Relaxed structures from a DFT study of interstitial Zn in InAl7N8 (Cm)

They can include metastable forms and reference structures, such as a clean host or a free molecule. Learned potentials proposed many of the starting structures, and made any amorphous part.

A periodic cell (Al28In4N32Zn), relaxed in HSE06:
65
Lattice="-5.0701 6.3149 5.4776 5.0701 6.3149 -5.4776 -5.1002 6.3149 -5.4806" pbc="T T T"
Al -0.05 10.985 -8.224
N -0.727 9.46 -7.395
Al -2.617 9.463 -7.261
Al -2.492 12.627 -7.285
N -0.589 12.61 -7.321
Zn -3.979 14.92 -6.07
In 0.009 9.453 -5.455
N 2.111 9.461 -5.47
Al -0.041 12.565 -5.473
In -5.119 12.73 -5.455
In -5.079 18.829 -5.465
Al -0.01 6.334 -5.421
N 1.911 6.34 -5.442
Al -5.121 9.464 -5.433
N -3.17 9.464 -5.421
N -2.905 12.638 -5.447
N -0.668 7.777 -4.455
N -5.741 7.949 -4.511
Al -2.543 7.869 -4.533
Al 2.555 7.896 -4.533
N -5.748 10.962 -4.505
Al -2.532 11.044 -4.528
N -0.66 11.139 -4.474
Al -2.327 14.146 -4.432
N -5.889 17.227 -4.435
N -6.114 14.148 -4.254
N -3.197 4.684 -2.754
Al -5.068 7.846 -2.788
N -3.197 7.849 -2.751
Al -5.064 11.106 -2.786
N -3.206 11.103 -2.753
Al -0.013 4.753 -2.655
Al -0.106 7.881 -2.679
N 1.937 7.935 -2.681
Al -0.054 11.054 -2.725
Al -5.151 14.209 -2.706
N -3.183 14.222 -2.729
N 1.887 4.757 -2.64
N -5.56 9.477 -2.071
Al -7.387 9.57 -1.982
N -0.768 6.282 -1.942
Al -2.68 9.483 -1.946
N -0.821 9.524 -1.942
N -0.734 12.603 -1.921
Al -2.518 3.155 -1.826
N -0.608 3.154 -1.796
Al -2.633 6.276 -1.838
Al -7.576 12.624 -1.793
N -5.659 12.609 -1.768
Al -2.612 12.632 -1.81
N -3.214 6.243 -0.012
N -2.931 9.444 0.006
N -7.505 9.49 -0.026
In -5.142 9.474 -0.017
N -8.041 12.585 0.032
Al -0.933 9.326 0.071
Al -2.524 4.737 0.92
Al -7.476 11.066 0.978
Al -2.66 11.104 1.016
N -5.53 7.725 1.066
Al -2.819 7.762 1.068
N -5.587 11.192 1.061
N -3.147 4.758 2.751
Al -5.097 7.859 2.864
N -3.246 7.863 2.912

A periodic cell (Al28In4N32Zn, charge +1, net moment 1 μB), relaxed in HSE06:
65
Lattice="-5.0701 6.3149 5.4776 5.0701 6.3149 -5.4776 -5.1002 6.3149 -5.4806" pbc="T T T"
Al -0.131 11.049 -8.173
N -0.738 9.449 -7.409
Al -2.628 9.45 -7.271
Al -2.518 12.633 -7.292
N -0.602 12.629 -7.271
Al 0.003 6.359 -5.451
N 1.899 6.365 -5.488
In 0.013 9.45 -5.465
N 2.114 9.449 -5.479
Al 0.009 12.537 -5.453
N -2.955 12.617 -5.463
In -5.071 12.663 -5.467
In -5.072 18.866 -5.467
Al -5.118 9.449 -5.431
N -3.173 9.45 -5.436
N -0.676 7.779 -4.459
Al -2.548 7.876 -4.538
Al 2.556 7.887 -4.524
N -5.741 7.957 -4.496
N -5.74 10.942 -4.496
Al -2.548 11.022 -4.537
N -0.675 11.121 -4.459
Al -2.273 14.066 -4.535
N -5.962 14.201 -4.403
N -5.973 17.337 -4.401
Zn -4.023 15.747 -4.28
N -3.189 4.67 -2.789
Al -5.097 7.866 -2.761
Al -5.098 11.032 -2.761
N -3.19 14.233 -2.792
N -3.204 7.845 -2.745
Al -0.036 7.869 -2.709
N 1.899 7.876 -2.703
Al -0.037 11.03 -2.708
N -3.206 11.052 -2.745
Al -5.206 14.161 -2.689
Al 0.007 4.746 -2.647
N 1.884 4.744 -2.631
N -5.701 9.449 -2.028
N -0.724 6.305 -1.932
Al -2.629 9.449 -1.947
N -0.716 9.45 -1.857
N -0.727 12.596 -1.933
Al -2.481 3.137 -1.813
N -0.583 3.134 -1.808
Al -2.607 6.282 -1.835
Al -7.597 9.45 -1.844
Al -7.59 12.578 -1.812
N -5.675 12.583 -1.792
Al -2.611 12.617 -1.838
N -3.166 6.221 -0.007
N -7.58 9.444 0.047
In -5.129 9.449 -0.032
N -2.915 9.45 -0.003
Al -0.945 9.457 0.019
N -8.027 12.595 0.016
Al -7.354 11.14 0.944
Al -2.513 4.697 0.953
N -5.504 7.7 1.043
Al -2.728 7.763 1.013
Al -2.735 11.139 1.013
N -5.512 11.196 1.044
N -3.172 4.708 2.774
Al -5.059 7.839 2.831
N -3.181 7.839 2.847

A periodic cell (Al28In4N32Zn, charge +2), relaxed in DD-RSH-CAM:
65
Lattice="-5.0701 6.3149 5.4776 5.0701 6.3149 -5.4776 -5.1002 6.3149 -5.4806" pbc="T T T"
Al -0.131 11.096 -8.107
N -0.713 9.449 -7.43
Al -2.614 9.449 -7.275
Al -2.529 12.649 -7.279
N -0.612 12.652 -7.259
Al -2.575 15.763 -7.295
N 1.936 6.325 -5.464
In 0.013 9.449 -5.462
N 2.114 9.449 -5.471
In -5.07 12.641 -5.475
N -2.965 12.619 -5.463
In -5.07 18.886 -5.475
Al 0.012 6.321 -5.432
Al -5.116 9.449 -5.429
N -3.162 9.449 -5.443
Al 0.011 12.578 -5.431
N -2.756 15.764 -5.404
N -0.666 7.76 -4.477
Al -2.54 7.865 -4.55
Al 2.554 7.892 -4.516
N -5.745 7.957 -4.483
N -5.746 10.941 -4.484
Al -2.54 11.033 -4.549
N -0.666 11.137 -4.477
Al -2.344 14.101 -4.541
N -5.795 14.318 -4.434
N -5.794 17.209 -4.434
Zn -4.18 15.772 -4.112
N -3.213 4.659 -2.77
N -3.213 7.846 -2.755
Al -5.11 11.014 -2.75
N -3.213 11.053 -2.755
N -3.214 14.237 -2.77
Al 0.02 4.739 -2.669
N 1.923 4.746 -2.661
Al -5.11 7.884 -2.75
Al -0.031 7.852 -2.734
N 1.892 7.873 -2.703
Al -0.031 11.045 -2.734
Al -5.198 14.118 -2.632
N -5.74 9.449 -1.985
Al -2.635 9.45 -2
N -0.72 6.297 -1.944
N -0.711 9.449 -1.906
N -0.719 12.6 -1.943
Al -2.47 3.132 -1.795
N -0.567 3.135 -1.809
Al -2.603 6.287 -1.838
Al -7.598 12.565 -1.803
N -5.681 12.562 -1.782
Al -2.601 12.611 -1.837
Al -0.977 9.448 -0.1
N -3.135 6.258 0.014
In -5.093 9.448 -0.02
N -2.875 9.449 -0.022
N -8.034 12.594 0.013
Al -7.411 11.114 0.936
Al -2.516 4.691 0.962
N -5.571 7.734 1.04
Al -2.632 7.785 1.016
Al -2.633 11.112 1.015
N -5.569 11.165 1.039
N -3.177 4.709 2.776
Al -5.051 7.844 2.809
N -3.148 7.838 2.816

A periodic cell (Al28In4N32Zn, charge +1, net moment 1 μB), relaxed in DD-RSH-CAM:
65
Lattice="-5.0701 6.3149 5.4776 5.0701 6.3149 -5.4776 -5.1002 6.3149 -5.4806" pbc="T T T"
Al -0.049 11.001 -8.208
N -0.733 9.462 -7.417
Al -2.62 9.464 -7.27
Al -2.489 12.621 -7.273
N -0.585 12.616 -7.293
Zn -4.062 14.871 -6.194
In 0.005 9.462 -5.479
N 2.107 9.463 -5.47
N -2.574 15.788 -5.499
In -5.081 18.869 -5.462
Al -0.029 6.327 -5.448
N 1.895 6.355 -5.443
Al -5.124 9.453 -5.43
N -3.172 9.466 -5.429
N -2.941 12.648 -5.443
Al -0.027 12.571 -5.445
N -0.685 7.778 -4.493
Al -2.555 7.87 -4.548
Al 2.548 7.907 -4.529
N -5.75 7.963 -4.479
N -5.752 10.934 -4.475
Al -2.528 11.045 -4.527
N -0.658 11.133 -4.453
Al -2.359 14.159 -4.441
N -5.904 17.288 -4.41
N -5.987 14.219 -4.342
Al -0.122 7.821 -2.761
Al -5.062 7.855 -2.764
Al -5.043 11.083 -2.766
N -3.199 4.686 -2.747
Al -0.025 4.734 -2.672
N -3.179 7.859 -2.745
N 1.909 7.932 -2.661
N -3.172 11.073 -2.736
Al -0.024 11.056 -2.711
Al -5.124 14.219 -2.712
N -3.177 14.218 -2.725
N 1.872 4.764 -2.636
N -0.763 6.272 -1.953
N -5.572 9.474 -2.032
Al -7.391 9.574 -1.958
Al -2.637 9.464 -1.927
N -0.72 12.598 -1.922
Al -2.511 3.149 -1.824
N -0.599 3.139 -1.797
Al -2.632 6.271 -1.839
N -0.708 9.471 -1.839
Al -7.573 12.62 -1.797
N -5.657 12.613 -1.802
Al -2.599 12.634 -1.81
N -3.184 6.253 0.005
In -0.032 6.326 0.018
In -5.133 9.461 0.003
N -2.913 9.464 0.02
N -8.044 12.588 0.024
Al -0.992 9.442 0.12
Al -2.528 4.72 0.933
Al -2.735 7.765 1.05
Al -7.511 11.059 0.971
N -5.62 11.182 1.042
Al -2.679 11.153 1.037
N -5.57 7.728 1.062
N -3.14 4.751 2.757
Al -5.081 7.85 2.842
N -3.21 7.858 2.866

A periodic cell (Al28In4N32Zn), relaxed in DD-RSH-CAM:
65
Lattice="-5.0701 6.3149 5.4776 5.0701 6.3149 -5.4776 -5.1002 6.3149 -5.4806" pbc="T T T"
Al -0.052 10.983 -8.225
N -0.729 9.46 -7.397
Al -2.618 9.462 -7.262
Al -2.489 12.626 -7.283
N -0.588 12.611 -7.319
Zn -3.974 14.926 -6.078
In 0.006 9.454 -5.457
N 2.11 9.461 -5.471
Al -0.039 12.565 -5.468
In -5.083 18.831 -5.464
Al -0.011 6.333 -5.422
N 1.91 6.342 -5.442
Al -5.123 9.465 -5.432
N -3.169 9.465 -5.422
N -2.908 12.642 -5.447
N -0.67 7.775 -4.46
Al -2.543 7.867 -4.535
Al 2.556 7.899 -4.532
N -5.741 7.952 -4.508
N -5.748 10.962 -4.503
Al -2.53 11.048 -4.529
N -0.661 11.141 -4.472
Al -2.322 14.144 -4.432
N -5.896 17.229 -4.431
N -6.118 14.151 -4.252
N -3.197 4.683 -2.756
Al -5.066 7.849 -2.788
N -3.197 7.849 -2.752
Al -5.061 11.103 -2.786
N -3.204 11.102 -2.753
Al -0.015 4.754 -2.657
Al -0.114 7.877 -2.688
N 1.937 7.938 -2.677
Al -0.058 11.053 -2.725
Al -5.155 14.21 -2.707
N -3.181 14.221 -2.729
N 1.884 4.759 -2.639
N -5.555 9.478 -2.073
Al -7.377 9.571 -1.983
N -0.77 6.282 -1.944
Al -2.677 9.483 -1.948
N -0.82 9.519 -1.939
N -0.735 12.602 -1.922
Al -2.517 3.154 -1.825
N -0.608 3.152 -1.797
Al -2.634 6.275 -1.84
Al -7.576 12.622 -1.791
N -5.66 12.608 -1.77
Al -2.611 12.632 -1.811
N -3.212 6.242 -0.01
In -0.027 6.417 0.027
N -2.928 9.445 0.007
N -7.49 9.487 -0.029
In -5.147 9.473 -0.016
N -8.042 12.583 0.033
Al -0.941 9.329 0.08
Al -2.524 4.734 0.92
Al -7.472 11.063 0.974
Al -2.661 11.107 1.019
N -5.531 7.722 1.068
Al -2.816 7.76 1.071
N -5.586 11.195 1.061
N -3.146 4.755 2.752
Al -5.096 7.856 2.863
N -3.248 7.861 2.913

A periodic cell (Al28In4N32Zn, charge +1, net moment 1 μB), relaxed in DD-RSH-CAM:
65
Lattice="-5.0701 6.3149 5.4776 5.0701 6.3149 -5.4776 -5.1002 6.3149 -5.4806" pbc="T T T"
Al -0.138 11.054 -8.168
N -0.736 9.45 -7.411
Al -2.628 9.45 -7.27
Al -2.521 12.635 -7.286
N -0.605 12.628 -7.27
N 1.901 6.363 -5.485
In 0.01 9.449 -5.463
N 2.112 9.45 -5.479
N -2.956 12.615 -5.461
In -5.074 12.67 -5.464
In -5.075 18.859 -5.464
Al 0.006 6.356 -5.449
Al -5.122 9.45 -5.43
N -3.174 9.449 -5.435
Al 0.011 12.542 -5.45
N -0.674 7.774 -4.461
Al -2.546 7.874 -4.538
Al 2.557 7.891 -4.525
N -5.742 7.956 -4.496
N -5.741 10.944 -4.496
Al -2.544 11.023 -4.538
N -0.673 11.125 -4.462
Al -2.272 14.065 -4.54
N -5.957 14.211 -4.398
N -5.967 17.326 -4.396
Zn -4.022 15.75 -4.273
N -3.192 4.664 -2.793
Al -5.1 7.868 -2.763
Al -5.1 11.03 -2.763
N -3.194 14.235 -2.797
N -3.21 7.845 -2.748
Al -0.042 7.87 -2.71
N 1.897 7.875 -2.703
Al -0.041 11.029 -2.711
N -3.209 11.055 -2.749
Al -5.214 14.159 -2.685
Al 0.01 4.749 -2.649
N 1.886 4.746 -2.63
N -5.697 9.449 -2.03
Al -2.635 9.45 -1.955
N -0.727 6.305 -1.934
N -0.731 9.451 -1.867
N -0.727 12.595 -1.934
Al -2.481 3.134 -1.81
N -0.584 3.134 -1.812
Al -2.609 6.284 -1.838
Al -7.593 9.447 -1.839
Al -7.593 12.577 -1.808
N -5.677 12.583 -1.792
Al -2.61 12.616 -1.838
N -3.164 6.222 -0.006
In -5.132 9.449 -0.03
N -2.903 9.45 -0.007
Al -0.94 9.456 0.01
N -8.027 12.596 0.016
N -7.558 9.445 0.052
Al -7.351 11.143 0.939
Al -2.513 4.693 0.954
N -5.506 7.698 1.046
Al -2.72 7.763 1.015
Al -2.725 11.138 1.016
N -5.513 11.2 1.046
N -3.172 4.707 2.777
Al -5.058 7.835 2.829
N -3.181 7.838 2.847
